Relaxed surfaces of TiV2O4 (Cmmm)

Miller indices refer to the conventional cell with roughly a = 6.0 Å, b = 8.4 Å, c = 3.0 Å. A slab's termination, or an adsorbate's site, needn't be the most stable one. Unless it was free, the lattice is the bulk crystal's, which may come from another functional.

A (201) slab with H added as an adsorbate (HO32Ti8V16, net moment 1 μB), relaxed in r2SCAN+U with the first 14 atoms held:
57
Lattice="8.4587 0 0 0 8.5557 0 0 0 21.43" pbc="T T F"
O 4.222 2.353 5.972
O 8.451 6.631 5.972
V 2.195 2.108 6.3
V 6.248 2.108 6.3
O 2.303 4.259 6.287
O 6.141 4.258 6.287
V 2.018 6.385 6.3
V 6.425 6.386 6.3
O 1.912 8.537 6.287
O 6.532 8.537 6.287
O 8.451 1.913 6.37
O 4.221 6.191 6.371
Ti 4.222 4.133 6.481
Ti 8.452 8.411 6.481
O 8.443 0.1 8.327
Ti 8.442 2.236 8.304
O 4.212 4.419 8.34
Ti 4.211 6.493 8.261
O 1.951 2.106 8.39
O 6.474 2.105 8.389
V 2.099 4.247 8.402
V 6.324 4.249 8.403
O 2.25 6.389 8.397
O 6.172 6.389 8.399
V 2.091 8.529 8.397
V 6.335 8.528 8.395
O 8.439 4.124 8.495
O 4.212 8.408 8.55
O 8.44 2.175 10.314
O 4.204 6.522 10.348
V 2.079 2.096 10.53
V 6.337 2.1 10.526
V 2.088 6.383 10.541
V 6.316 6.386 10.545
O 2.236 8.519 10.537
O 6.179 8.523 10.536
O 4.208 1.957 10.57
O 1.952 4.248 10.563
Ti 8.436 4.18 10.574
O 6.461 4.253 10.563
O 8.432 6.294 10.644
Ti 4.208 8.422 10.561
Ti 4.206 2.219 12.417
O 4.205 0.146 12.518
Ti 8.435 6.26 12.49
V 2.186 4.237 12.648
V 6.228 4.233 12.648
V 2.1 8.506 12.613
V 6.311 8.506 12.613
O 2.295 2.079 12.673
O 6.117 2.078 12.67
O 8.43 4.395 12.684
O 1.89 6.393 12.691
O 6.521 6.395 12.692
O 4.205 3.991 12.967
O 8.434 8.303 13.155
H 8.435 0.179 14.015

A (201) slab with H added as an adsorbate (HO32Ti8V16, net moment 1 μB), relaxed in r2SCAN+U with the first 14 atoms held:
57
Lattice="8.4587 0 0 0 8.5557 0 0 0 21.43" pbc="T T F"
O 4.222 2.353 5.972
O 8.451 6.631 5.972
V 2.195 2.108 6.3
V 6.248 2.108 6.3
O 2.303 4.259 6.287
O 6.141 4.258 6.287
V 2.018 6.385 6.3
V 6.425 6.386 6.3
O 1.912 8.537 6.287
O 6.532 8.537 6.287
O 8.451 1.913 6.37
O 4.221 6.191 6.371
Ti 4.222 4.133 6.481
Ti 8.452 8.411 6.481
O 8.452 0.143 8.341
Ti 8.449 2.197 8.254
O 4.223 4.382 8.327
Ti 4.222 6.524 8.312
O 1.95 2.122 8.391
O 6.491 2.12 8.391
V 2.117 4.259 8.407
V 6.33 4.259 8.408
O 2.253 6.391 8.395
O 6.192 6.389 8.394
V 2.107 8.535 8.394
V 6.341 8.532 8.393
O 4.224 8.414 8.464
O 8.453 4.123 8.574
O 4.226 6.474 10.307
O 8.448 2.21 10.356
V 2.101 2.127 10.535
V 6.333 2.119 10.532
V 2.125 6.398 10.538
V 6.32 6.391 10.541
O 2.228 8.55 10.544
O 6.211 8.538 10.541
O 4.216 2.052 10.604
Ti 8.452 4.09 10.557
O 1.947 4.264 10.563
O 6.497 4.257 10.565
O 8.452 6.234 10.612
Ti 4.218 8.5 10.55
Ti 8.45 6.337 12.439
Ti 4.221 2.189 12.457
V 2.231 4.266 12.648
V 6.213 4.264 12.649
O 8.452 4.442 12.55
V 2.145 8.531 12.633
V 6.295 8.533 12.63
O 4.216 0.203 12.667
O 2.288 2.119 12.655
O 6.153 2.114 12.655
O 1.898 6.41 12.694
O 6.543 6.408 12.694
O 4.223 3.981 13.037
O 8.445 8.333 13.111
H 8.45 0.133 14.005

A (201) slab with H added as an adsorbate (HO32Ti8V16, net moment 1 μB), relaxed in r2SCAN+U with the first 14 atoms held:
57
Lattice="8.4587 0 0 0 8.5557 0 0 0 21.43" pbc="T T F"
O 4.222 2.353 5.972
O 8.451 6.631 5.972
V 2.195 2.108 6.3
V 6.248 2.108 6.3
O 2.303 4.259 6.287
O 6.141 4.258 6.287
V 2.018 6.385 6.3
V 6.425 6.386 6.3
O 1.912 8.537 6.287
O 6.532 8.537 6.287
O 8.451 1.913 6.37
O 4.221 6.191 6.371
Ti 4.222 4.133 6.481
Ti 8.452 8.411 6.481
O 8.452 0.101 8.326
Ti 8.451 2.258 8.325
O 4.222 4.416 8.349
Ti 4.221 6.441 8.263
O 1.963 2.117 8.395
O 6.481 2.115 8.395
V 2.105 4.263 8.4
V 6.339 4.26 8.399
O 2.261 6.408 8.384
O 6.182 6.407 8.382
V 2.094 8.544 8.404
V 6.353 8.542 8.403
O 8.452 4.141 8.477
O 4.224 8.418 8.473
O 8.447 2.19 10.315
O 4.222 6.571 10.331
Ti 4.224 8.486 10.387
V 2.092 2.118 10.544
V 6.352 2.112 10.548
O 1.975 4.265 10.55
O 6.472 4.255 10.549
V 2.11 6.409 10.532
V 6.338 6.402 10.529
O 4.222 1.949 10.648
Ti 8.453 4.229 10.584
O 8.455 6.329 10.627
O 2.275 8.55 10.552
O 6.172 8.544 10.551
Ti 4.223 2.328 12.49
Ti 8.453 6.433 12.482
V 1.917 0.006 12.633
V 6.526 0.001 12.634
V 2.141 4.266 12.645
V 6.305 4.269 12.642
O 1.945 6.414 12.642
O 6.502 6.409 12.642
O 4.225 8.544 12.571
O 2.333 2.093 12.693
O 6.111 2.09 12.694
O 8.457 4.481 12.684
O 4.225 4.079 12.887
H 4.212 7.651 12.951
O 8.452 8.238 13.089

A (201) slab with H added as an adsorbate (HO32Ti8V16, net moment 1 μB), relaxed in r2SCAN+U with the first 14 atoms held:
57
Lattice="8.4587 0 0 0 8.5557 0 0 0 21.43" pbc="T T F"
O 4.222 2.353 5.972
O 8.451 6.631 5.972
V 2.195 2.108 6.3
V 6.248 2.108 6.3
O 2.303 4.259 6.287
O 6.141 4.258 6.287
V 2.018 6.385 6.3
V 6.425 6.386 6.3
O 1.912 8.537 6.287
O 6.532 8.537 6.287
O 8.451 1.913 6.37
O 4.221 6.191 6.371
Ti 4.222 4.133 6.481
Ti 8.452 8.411 6.481
O 8.45 0.14 8.339
Ti 8.45 2.22 8.262
O 4.223 4.379 8.327
Ti 4.221 6.51 8.301
O 1.952 2.114 8.398
O 6.49 2.115 8.398
V 2.113 4.252 8.402
V 6.333 4.254 8.402
O 2.252 6.386 8.385
O 6.191 6.388 8.385
V 2.103 8.53 8.396
V 6.34 8.53 8.396
O 4.22 8.413 8.451
O 8.453 4.126 8.576
O 4.221 6.452 10.296
O 8.451 2.226 10.358
V 2.11 2.107 10.544
V 6.333 2.109 10.542
V 2.117 6.375 10.52
V 6.326 6.375 10.522
Ti 4.226 8.47 10.504
Ti 8.453 4.118 10.604
O 1.955 4.24 10.553
O 6.49 4.24 10.554
O 8.451 6.223 10.59
O 2.253 8.529 10.556
O 6.195 8.532 10.556
O 4.223 2.024 10.667
Ti 8.452 6.46 12.434
Ti 4.223 2.28 12.506
V 2.17 4.247 12.632
V 6.274 4.249 12.633
O 8.451 4.439 12.551
V 1.932 8.539 12.622
V 6.52 8.541 12.622
O 2.321 2.077 12.687
O 6.124 2.076 12.688
O 1.924 6.382 12.658
O 6.52 6.385 12.659
O 4.225 8.553 12.684
O 4.222 4.042 12.94
O 8.454 8.256 13.019
H 4.227 7.684 13.11

A (201) slab with H added as an adsorbate (HO32Ti8V16, net moment 1 μB), relaxed in r2SCAN+U with the first 14 atoms held:
57
Lattice="8.4587 0 0 0 8.5557 0 0 0 21.43" pbc="T T F"
O 4.222 2.353 5.972
O 8.451 6.631 5.972
V 2.195 2.108 6.3
V 6.248 2.108 6.3
O 2.303 4.259 6.287
O 6.141 4.258 6.287
V 2.018 6.385 6.3
V 6.425 6.386 6.3
O 1.912 8.537 6.287
O 6.532 8.537 6.287
O 8.451 1.913 6.37
O 4.221 6.191 6.371
Ti 4.222 4.133 6.481
Ti 8.452 8.411 6.481
O 8.456 0.131 8.336
Ti 8.449 2.228 8.27
O 4.218 4.386 8.33
Ti 4.22 6.522 8.284
O 1.987 2.093 8.425
O 6.502 2.096 8.382
V 2.108 4.242 8.395
V 6.332 4.237 8.396
O 2.253 6.367 8.382
O 6.181 6.37 8.382
V 2.108 8.501 8.392
V 6.339 8.513 8.4
O 4.221 8.395 8.533
O 8.45 4.115 8.567
O 4.21 6.498 10.322
O 0.069 2.22 10.351
V 2.176 2.056 10.515
V 6.288 2.061 10.513
O 1.962 4.172 10.533
O 6.48 4.194 10.532
V 2.106 6.336 10.523
V 6.319 6.336 10.519
O 2.24 8.499 10.528
O 6.179 8.479 10.539
O 4.146 1.859 10.614
Ti 8.435 4.123 10.65
O 8.444 6.188 10.584
Ti 4.221 8.43 10.677
O 2.239 2.065 12.441
Ti 8.43 6.48 12.443
O 4.198 0.008 12.538
O 8.434 4.405 12.541
O 6.089 2.053 12.595
V 2.171 4.231 12.623
V 6.227 4.212 12.62
O 1.889 6.336 12.644
O 6.519 6.331 12.636
V 2.025 8.464 12.627
V 6.376 8.472 12.638
Ti 4.21 2.139 12.823
O 4.191 3.96 12.934
O 8.432 8.253 12.92
H 4.062 1.711 14.505

A (201) slab with H added as an adsorbate (HO32Ti8V16, net moment 1 μB), relaxed in r2SCAN+U with the first 14 atoms held:
57
Lattice="8.4587 0 0 0 8.5557 0 0 0 21.43" pbc="T T F"
O 4.222 2.353 5.972
O 8.451 6.631 5.972
V 2.195 2.108 6.3
V 6.248 2.108 6.3
O 2.303 4.259 6.287
O 6.141 4.258 6.287
V 2.018 6.385 6.3
V 6.425 6.386 6.3
O 1.912 8.537 6.287
O 6.532 8.537 6.287
O 8.451 1.913 6.37
O 4.221 6.191 6.371
Ti 4.222 4.133 6.481
Ti 8.452 8.411 6.481
O 8.451 0.125 8.336
Ti 8.446 2.207 8.267
O 4.226 4.396 8.332
Ti 4.224 6.529 8.292
O 1.954 2.097 8.375
O 6.483 2.102 8.383
V 2.122 4.238 8.407
V 6.334 4.243 8.404
O 2.259 6.377 8.382
O 6.187 6.379 8.385
V 2.108 8.518 8.404
V 6.336 8.52 8.405
O 4.222 8.416 8.541
O 0 4.112 8.571
O 8.44 2.201 10.337
O 4.22 6.522 10.321
V 2.124 2.066 10.511
V 6.295 2.075 10.53
V 2.12 6.346 10.509
V 6.328 6.353 10.523
Ti 8.436 4.076 10.598
O 1.973 4.209 10.573
O 6.482 4.215 10.555
O 8.456 6.186 10.589
O 2.241 8.479 10.558
Ti 4.217 8.498 10.647
O 6.189 8.491 10.553
O 4.207 1.868 10.675
Ti 8.454 6.423 12.436
O 0.055 4.361 12.525
O 4.208 0.034 12.555
O 6.118 2.073 12.628
O 2.251 2.172 12.596
V 2.25 4.219 12.585
V 6.227 4.209 12.635
O 1.96 6.229 12.634
O 6.556 6.311 12.649
V 2.047 8.492 12.654
V 6.414 8.47 12.651
Ti 4.226 2.088 12.821
O 4.126 3.989 12.876
O 0.02 8.192 12.946
H 4.149 1.7 14.523

A (201) slab with H added as an adsorbate (HO32Ti8V16, net moment 1 μB), relaxed in r2SCAN+U with the first 14 atoms held:
57
Lattice="8.4587 0 0 0 8.5557 0 0 0 21.43" pbc="T T F"
O 4.222 2.353 5.972
O 8.451 6.631 5.972
V 2.195 2.108 6.3
V 6.248 2.108 6.3
O 2.303 4.259 6.287
O 6.141 4.258 6.287
V 2.018 6.385 6.3
V 6.425 6.386 6.3
O 1.912 8.537 6.287
O 6.532 8.537 6.287
O 8.451 1.913 6.37
O 4.221 6.191 6.371
Ti 4.222 4.133 6.481
Ti 8.452 8.411 6.481
O 8.454 0.125 8.335
Ti 8.452 2.225 8.273
O 4.222 4.406 8.335
Ti 4.216 6.498 8.27
O 1.956 2.103 8.387
O 6.492 2.101 8.387
V 2.109 4.245 8.403
V 6.338 4.245 8.402
O 2.255 6.382 8.388
O 6.179 6.379 8.389
V 2.107 8.523 8.4
V 6.345 8.519 8.399
O 8.454 4.108 8.578
O 4.226 8.394 8.577
O 4.207 6.484 10.343
O 8.455 2.198 10.366
V 2.117 2.087 10.527
V 6.336 2.083 10.524
O 1.959 4.226 10.543
O 6.487 4.217 10.541
V 2.096 6.368 10.541
V 6.31 6.356 10.541
O 2.259 8.512 10.543
O 6.196 8.502 10.535
O 4.229 1.923 10.595
O 8.425 6.176 10.608
Ti 4.229 8.373 10.627
Ti 8.455 4.102 10.664
Ti 4.239 2.205 12.445
Ti 8.426 6.422 12.463
O 4.246 0.134 12.575
O 2.316 2.064 12.645
O 6.16 2.061 12.641
V 2.233 4.259 12.625
V 6.247 4.256 12.627
O 0.004 4.383 12.552
V 2.187 8.455 12.629
V 6.323 8.45 12.62
H 0.026 0.899 12.745
O 1.954 6.381 12.673
O 6.426 6.369 12.666
O 4.238 3.979 12.974
O 0.014 8.51 12.957

A (201) slab with H added as an adsorbate (HO32Ti8V16, net moment 1 μB), relaxed in r2SCAN+U with the first 14 atoms held:
57
Lattice="8.4587 0 0 0 8.5557 0 0 0 21.43" pbc="T T F"
O 4.222 2.353 5.972
O 8.451 6.631 5.972
V 2.195 2.108 6.3
V 6.248 2.108 6.3
O 2.303 4.259 6.287
O 6.141 4.258 6.287
V 2.018 6.385 6.3
V 6.425 6.386 6.3
O 1.912 8.537 6.287
O 6.532 8.537 6.287
O 8.451 1.913 6.37
O 4.221 6.191 6.371
Ti 4.222 4.133 6.481
Ti 8.452 8.411 6.481
O 8.452 0.14 8.342
Ti 8.451 2.197 8.25
O 4.222 4.389 8.328
Ti 4.22 6.526 8.31
O 1.952 2.115 8.387
O 6.493 2.117 8.388
V 2.115 4.256 8.405
V 6.331 4.258 8.405
O 2.252 6.389 8.393
O 6.187 6.391 8.393
V 2.108 8.532 8.394
V 6.337 8.534 8.395
O 4.224 8.414 8.478
O 8.452 4.1 8.589
O 4.215 6.472 10.312
O 8.453 2.172 10.383
V 2.123 2.13 10.521
V 6.328 2.139 10.524
O 8.448 6.217 10.547
V 2.127 6.389 10.533
V 6.311 6.395 10.53
O 2.238 8.543 10.548
O 4.227 2.061 10.603
Ti 8.451 4.071 10.596
O 1.948 4.259 10.558
O 6.495 4.266 10.558
Ti 4.227 8.501 10.576
O 6.214 8.554 10.551
H 8.452 0.503 11.735
Ti 8.451 6.417 12.352
Ti 4.221 2.213 12.46
O 8.453 4.473 12.527
O 8.455 8.484 12.525
V 2.159 0.001 12.646
O 2.29 2.136 12.633
O 6.156 2.138 12.633
V 2.221 4.284 12.646
V 6.225 4.282 12.646
O 4.226 0.229 12.707
O 1.881 6.431 12.689
O 6.564 6.429 12.689
V 6.288 8.553 12.651
O 4.223 4 13.026

A (201) slab with H added as an adsorbate (HO32Ti8V16, net moment 1 μB), relaxed in r2SCAN+U with the first 14 atoms held:
57
Lattice="8.4587 0 0 0 8.5557 0 0 0 21.43" pbc="T T F"
O 4.222 2.353 5.972
O 8.451 6.631 5.972
V 2.195 2.108 6.3
V 6.248 2.108 6.3
O 2.303 4.259 6.287
O 6.141 4.258 6.287
V 2.018 6.385 6.3
V 6.425 6.386 6.3
O 1.912 8.537 6.287
O 6.532 8.537 6.287
O 8.451 1.913 6.37
O 4.221 6.191 6.371
Ti 4.222 4.133 6.481
Ti 8.452 8.411 6.481
O 8.452 0.125 8.335
Ti 8.436 2.214 8.266
O 4.225 4.396 8.333
Ti 4.227 6.522 8.286
O 1.951 2.096 8.376
O 6.476 2.098 8.39
V 2.115 4.235 8.399
V 6.334 4.239 8.408
O 2.262 6.374 8.384
O 6.189 6.374 8.389
V 2.111 8.515 8.398
V 6.338 8.515 8.403
O 8.453 4.109 8.578
O 4.226 8.406 8.565
O 8.43 2.195 10.346
O 4.227 6.497 10.332
V 2.085 2.049 10.492
V 6.297 2.071 10.546
O 1.965 4.191 10.537
V 2.124 6.335 10.51
V 6.338 6.34 10.531
O 2.256 8.471 10.547
O 6.196 8.483 10.545
Ti 8.457 4.081 10.626
O 6.491 4.209 10.562
O 0.006 6.182 10.593
O 4.169 1.851 10.708
Ti 4.231 8.437 10.677
Ti 0.012 6.426 12.439
O 0.039 4.383 12.547
O 4.271 0.008 12.592
O 2.076 2.03 12.639
V 2.293 4.279 12.604
O 1.964 6.308 12.644
V 2.119 8.351 12.62
V 6.491 8.442 12.623
O 6.274 2.026 12.674
Ti 4.371 2.11 12.691
V 6.277 4.2 12.658
O 6.569 6.316 12.662
H 1.188 2.059 13.023
O 0.077 8.217 12.956
O 4.244 3.938 13.072

A (201) slab with H added as an adsorbate (HO32Ti8V16, net moment 1 μB), relaxed in r2SCAN+U with the first 14 atoms held:
57
Lattice="8.4587 0 0 0 8.5557 0 0 0 21.43" pbc="T T F"
O 4.222 2.353 5.972
O 8.451 6.631 5.972
V 2.195 2.108 6.3
V 6.248 2.108 6.3
O 2.303 4.259 6.287
O 6.141 4.258 6.287
V 2.018 6.385 6.3
V 6.425 6.386 6.3
O 1.912 8.537 6.287
O 6.532 8.537 6.287
O 8.451 1.913 6.37
O 4.221 6.191 6.371
Ti 4.222 4.133 6.481
Ti 8.452 8.411 6.481
O 8.452 0.099 8.326
Ti 8.449 2.239 8.302
O 4.223 4.417 8.339
Ti 4.224 6.496 8.261
O 1.966 2.101 8.383
O 6.478 2.1 8.39
V 2.111 4.244 8.395
V 6.336 4.247 8.401
O 2.262 6.387 8.387
O 6.183 6.386 8.392
V 2.105 8.525 8.4
V 6.342 8.522 8.408
O 8.452 4.122 8.481
O 4.224 8.4 8.599
O 8.445 2.161 10.308
O 4.221 6.485 10.358
V 2.082 2.077 10.501
V 6.346 2.083 10.51
O 1.977 4.22 10.545
V 2.106 6.364 10.514
V 6.337 6.367 10.532
O 4.212 1.926 10.644
O 6.472 4.228 10.567
Ti 8.454 4.187 10.58
O 8.453 6.29 10.613
Ti 4.217 8.366 10.632
O 2.261 8.505 10.556
O 6.179 8.509 10.569
Ti 4.37 2.128 12.486
Ti 8.458 6.38 12.468
O 4.212 0.146 12.598
O 6.215 2.055 12.641
V 2.242 4.296 12.622
O 1.966 6.339 12.639
V 2.051 8.385 12.631
V 6.474 8.451 12.65
O 2.064 2.052 12.679
V 6.285 4.227 12.664
O 0.021 4.42 12.678
O 6.523 6.343 12.655
H 1.156 2.106 13.012
O 0.036 8.191 13.029
O 4.221 3.869 13.053

A (201) slab with H added as an adsorbate (HO32Ti8V16, net moment 1 μB), relaxed in r2SCAN+U with the first 14 atoms held:
57
Lattice="8.4587 0 0 0 8.5557 0 0 0 21.43" pbc="T T F"
O 4.222 2.353 5.972
O 8.451 6.631 5.972
V 2.195 2.108 6.3
V 6.248 2.108 6.3
O 2.303 4.259 6.287
O 6.141 4.258 6.287
V 2.018 6.385 6.3
V 6.425 6.386 6.3
O 1.912 8.537 6.287
O 6.532 8.537 6.287
O 8.451 1.913 6.37
O 4.221 6.191 6.371
Ti 4.222 4.133 6.481
Ti 8.452 8.411 6.481
O 8.445 0.118 8.334
Ti 8.444 2.231 8.283
O 4.215 4.412 8.337
Ti 4.213 6.496 8.267
O 1.948 2.102 8.385
O 6.481 2.102 8.384
V 2.1 4.245 8.399
V 6.331 4.247 8.4
O 2.253 6.383 8.387
O 6.174 6.383 8.389
V 2.097 8.523 8.398
V 6.334 8.523 8.397
O 8.445 4.103 8.555
O 4.215 8.399 8.573
O 8.437 2.205 10.361
O 4.21 6.504 10.353
V 2.1 2.101 10.517
V 6.317 2.102 10.515
O 1.952 4.233 10.541
O 6.471 4.234 10.542
V 2.081 6.373 10.528
V 6.338 6.371 10.53
O 2.241 8.519 10.542
O 6.181 8.52 10.54
O 4.209 1.941 10.574
O 8.44 6.149 10.55
Ti 4.212 8.386 10.612
Ti 8.442 4.171 10.671
H 8.441 0.588 11.855
Ti 4.21 2.236 12.422
Ti 8.439 6.412 12.51
O 4.211 0.16 12.565
O 2.302 2.09 12.644
O 6.119 2.091 12.643
V 2.187 4.248 12.626
V 6.241 4.246 12.628
O 8.442 4.321 12.566
V 2.132 8.516 12.625
V 6.291 8.52 12.623
O 8.441 8.536 12.619
O 1.913 6.395 12.678
O 6.505 6.399 12.674
O 4.213 4.008 12.952

A (201) slab with H added as an adsorbate (HO32Ti8V16, net moment 1 μB), relaxed in r2SCAN+U with the first 14 atoms held:
57
Lattice="8.4587 0 0 0 8.5557 0 0 0 21.43" pbc="T T F"
O 4.222 2.353 5.972
O 8.451 6.631 5.972
V 2.195 2.108 6.3
V 6.248 2.108 6.3
O 2.303 4.259 6.287
O 6.141 4.258 6.287
V 2.018 6.385 6.3
V 6.425 6.386 6.3
O 1.912 8.537 6.287
O 6.532 8.537 6.287
O 8.451 1.913 6.37
O 4.221 6.191 6.371
Ti 4.222 4.133 6.481
Ti 8.452 8.411 6.481
O 8.452 0.096 8.329
Ti 8.45 2.218 8.306
O 4.222 4.425 8.339
Ti 4.22 6.504 8.26
O 1.961 2.104 8.386
O 6.483 2.104 8.387
V 2.112 4.249 8.398
V 6.334 4.251 8.398
O 2.263 6.391 8.394
O 6.178 6.392 8.395
V 2.106 8.531 8.395
V 6.34 8.53 8.395
O 8.452 4.1 8.49
O 4.223 8.415 8.565
O 8.453 2.136 10.344
O 4.219 6.533 10.357
V 2.11 2.111 10.519
V 6.336 2.117 10.517
O 8.448 6.281 10.544
V 2.112 6.391 10.529
V 6.325 6.395 10.531
O 2.254 8.527 10.542
O 6.191 8.533 10.541
O 4.224 1.97 10.567
Ti 8.45 4.168 10.569
O 1.968 4.255 10.552
O 6.475 4.261 10.555
Ti 4.223 8.432 10.594
H 8.453 0.507 11.786
Ti 4.221 2.273 12.416
Ti 8.452 6.343 12.377
V 2.138 0.001 12.627
V 6.307 0.002 12.627
O 4.222 0.194 12.555
V 2.185 4.284 12.645
V 6.259 4.282 12.648
O 8.452 8.484 12.575
O 2.313 2.125 12.652
O 6.13 2.125 12.65
O 8.445 4.459 12.653
O 1.888 6.442 12.678
O 6.556 6.444 12.678
O 4.22 4.041 12.945
